Relaxed structures from a DFT study of these cases:
- Rh in place of one Mo atom 1.1 Å below the Si-terminated tetragonal MoSi2(112) surface
- Rh in place of one Mo atom 3.1 Å below the Si-terminated tetragonal MoSi2(112) surface
- Rh in place of one Mo atom 5.0 Å below the Si-terminated tetragonal MoSi2(112) surface

They can include metastable forms, forms that only their symmetry keeps from distorting, and reference structures, such as a clean host or a free molecule. Many lattices were held, and may come from another functional. Learned potentials proposed many of the starting structures, and made any amorphous part.

A slab (19 Mo, 1 Rh and 48 Si atoms), relaxed in rev-vdW-DF2 with the first 20 atoms held:
68
Lattice="9.0932 0 0 -4.5466 9.0856 0 0 0 24" pbc="T T F"
Si 2.273 3.452 5.5
Si 6.82 3.452 5.5
Si -2.273 7.995 5.5
Si 2.273 7.995 5.5
Si 0 2.289 6.172
Si 4.546 2.289 6.172
Si 0 6.832 6.172
Si 4.546 6.832 6.172
Mo 2.273 1.168 6.82
Mo 6.82 1.168 6.82
Mo -2.273 5.711 6.82
Mo 2.273 5.711 6.82
Si 0 0.047 7.468
Si 4.546 0.047 7.468
Si 0 4.59 7.468
Si 4.546 4.59 7.468
Si 2.273 3.426 8.141
Si 6.82 3.426 8.141
Si -2.273 7.969 8.141
Si 2.273 7.969 8.141
Mo 0.001 2.293 8.801
Mo 4.546 2.294 8.8
Mo 0.001 6.838 8.8
Mo 4.546 6.838 8.8
Si 2.273 1.166 9.403
Si 6.819 1.162 9.401
Si -2.274 5.706 9.385
Si 2.273 5.708 9.405
Si 0 0.007 10.096
Si 4.547 0.007 10.096
Si 0.003 4.548 10.095
Si 4.544 4.548 10.095
Mo 2.273 3.43 10.757
Mo 6.82 3.427 10.752
Mo -2.273 7.96 10.765
Mo 2.273 7.967 10.759
Si -0.001 2.306 11.427
Si 4.546 2.307 11.427
Si 0.001 6.847 11.429
Si 4.544 6.847 11.43
Si -2.273 5.68 11.989
Si 2.273 1.15 12.07
Si 6.819 1.135 12.078
Si 2.273 5.685 12.095
Mo 0.001 0.014 12.711
Mo 4.541 0.014 12.713
Mo -0.011 4.56 12.736
Mo 4.556 4.561 12.733
Si 2.275 3.411 13.323
Si 6.819 3.388 13.319
Si 2.276 7.959 13.341
Si -2.274 7.99 13.36
Si -0.015 2.276 14.172
Si 4.564 2.277 14.176
Si 0.019 6.833 14.171
Si 4.53 6.832 14.175
Rh -2.275 5.69 14.448
Mo 2.274 1.129 14.621
Mo 6.82 1.113 14.642
Mo 2.272 5.642 14.667
Si -0.064 4.567 15.339
Si 4.605 4.56 15.336
Si -4.5 9.055 15.315
Si -0.058 9.055 15.317
Si 2.261 3.316 15.815
Si 6.826 3.394 15.906
Si 2.238 7.906 15.86
Si -2.302 7.831 16.014

A slab (19 Mo, 1 Rh and 48 Si atoms), relaxed in rev-vdW-DF2 with the first 20 atoms held:
68
Lattice="9.0932 0 0 -4.5466 9.0856 0 0 0 24" pbc="T T F"
Si 2.273 3.452 5.5
Si 6.82 3.452 5.5
Si -2.273 7.995 5.5
Si 2.273 7.995 5.5
Si 0 2.289 6.172
Si 4.546 2.289 6.172
Si 0 6.832 6.172
Si 4.546 6.832 6.172
Mo 2.273 1.168 6.82
Mo 6.82 1.168 6.82
Mo -2.273 5.711 6.82
Mo 2.273 5.711 6.82
Si 0 0.047 7.468
Si 4.546 0.047 7.468
Si 0 4.59 7.468
Si 4.546 4.59 7.468
Si 2.273 3.426 8.141
Si 6.82 3.426 8.141
Si -2.273 7.969 8.141
Si 2.273 7.969 8.141
Mo 0 2.294 8.809
Mo 4.547 2.295 8.803
Mo 0.001 6.839 8.815
Mo 4.546 6.837 8.809
Si 2.273 1.164 9.403
Si 6.821 1.164 9.403
Si -2.273 5.706 9.404
Si 2.273 5.706 9.405
Si 0 0.005 10.054
Si 4.547 0.005 10.098
Si 4.547 4.546 10.101
Si 0 4.555 10.098
Mo 2.271 3.418 10.759
Mo 6.821 3.418 10.758
Mo -2.295 7.974 10.77
Mo 2.293 7.975 10.77
Si -0.001 2.324 11.419
Si 4.547 2.311 11.432
Si 0 6.838 11.435
Si 4.548 6.823 11.425
Si 6.799 1.15 12.06
Si 2.298 1.151 12.059
Si -2.28 5.679 12.091
Si 2.28 5.679 12.091
Rh 0.004 0.017 12.62
Mo 4.546 0.007 12.703
Mo 0 4.54 12.71
Mo 4.546 4.572 12.722
Si 2.254 3.401 13.337
Si 6.833 3.4 13.338
Si -2.239 7.92 13.338
Si 2.24 7.92 13.338
Si 4.544 2.274 14.172
Si -0.005 6.833 14.221
Si -0.002 2.383 14.329
Si 4.542 6.748 14.376
Mo 2.239 1.101 14.59
Mo 6.843 1.1 14.592
Mo -2.273 5.647 14.638
Mo 2.269 5.648 14.642
Si 4.526 9.063 15.173
Si 4.528 0.022 15.306
Si 4.545 4.483 15.334
Si -0.003 4.576 15.344
Si 2.281 3.315 15.873
Si 6.811 3.32 15.873
Si -2.367 7.893 15.859
Si 2.2 7.895 15.865

A slab (19 Mo, 1 Rh and 48 Si atoms), relaxed in rev-vdW-DF2 with the first 20 atoms held:
68
Lattice="9.0932 0 0 -4.5466 9.0856 0 0 0 24" pbc="T T F"
Si 2.273 3.452 5.5
Si 6.82 3.452 5.5
Si -2.273 7.995 5.5
Si 2.273 7.995 5.5
Si 0 2.289 6.172
Si 4.546 2.289 6.172
Si 0 6.832 6.172
Si 4.546 6.832 6.172
Mo 2.273 1.168 6.82
Mo 6.82 1.168 6.82
Mo -2.273 5.711 6.82
Mo 2.273 5.711 6.82
Si 0 0.047 7.468
Si 4.546 0.047 7.468
Si 0 4.59 7.468
Si 4.546 4.59 7.468
Si 2.273 3.426 8.141
Si 6.82 3.426 8.141
Si -2.273 7.969 8.141
Si 2.273 7.969 8.141
Mo -0.005 2.285 8.817
Mo 4.551 2.285 8.817
Mo 0.028 6.848 8.832
Mo 4.519 6.846 8.832
Si 2.273 1.171 9.399
Si 6.82 1.194 9.389
Si -2.273 5.704 9.41
Si 2.273 5.666 9.383
Si 0.038 0.015 10.09
Si 4.507 0.017 10.09
Si 0.002 4.547 10.104
Si 4.544 4.547 10.104
Mo -2.275 7.958 10.75
Mo 2.273 3.427 10.753
Mo 6.819 3.41 10.754
Rh 2.27 7.968 10.754
Si -0.002 2.293 11.446
Si 4.551 2.293 11.446
Si -0.035 6.824 11.464
Si 4.583 6.824 11.463
Si 2.274 1.125 12.079
Si 6.821 1.164 12.111
Si 2.272 5.647 12.108
Si -2.273 5.662 12.098
Mo 0.006 4.547 12.703
Mo 4.539 4.547 12.703
Mo 0.031 9.065 12.677
Mo 4.515 9.063 12.679
Si 2.273 3.383 13.341
Si 6.819 3.402 13.342
Si -2.272 7.93 13.335
Si 2.271 7.932 13.404
Si -0.005 2.29 14.239
Si 4.539 2.29 14.24
Si -0.004 6.825 14.247
Si 4.537 6.823 14.246
Mo 2.271 1.09 14.62
Mo 6.817 1.101 14.636
Mo -2.274 5.638 14.647
Mo 2.271 5.646 14.636
Si -0.022 4.531 15.317
Si 4.517 4.53 15.318
Si -0.023 9.073 15.294
Si 4.51 9.073 15.294
Si 2.159 3.317 15.859
Si 6.707 3.32 15.856
Si -2.414 7.871 15.858
Si 2.135 7.865 15.924
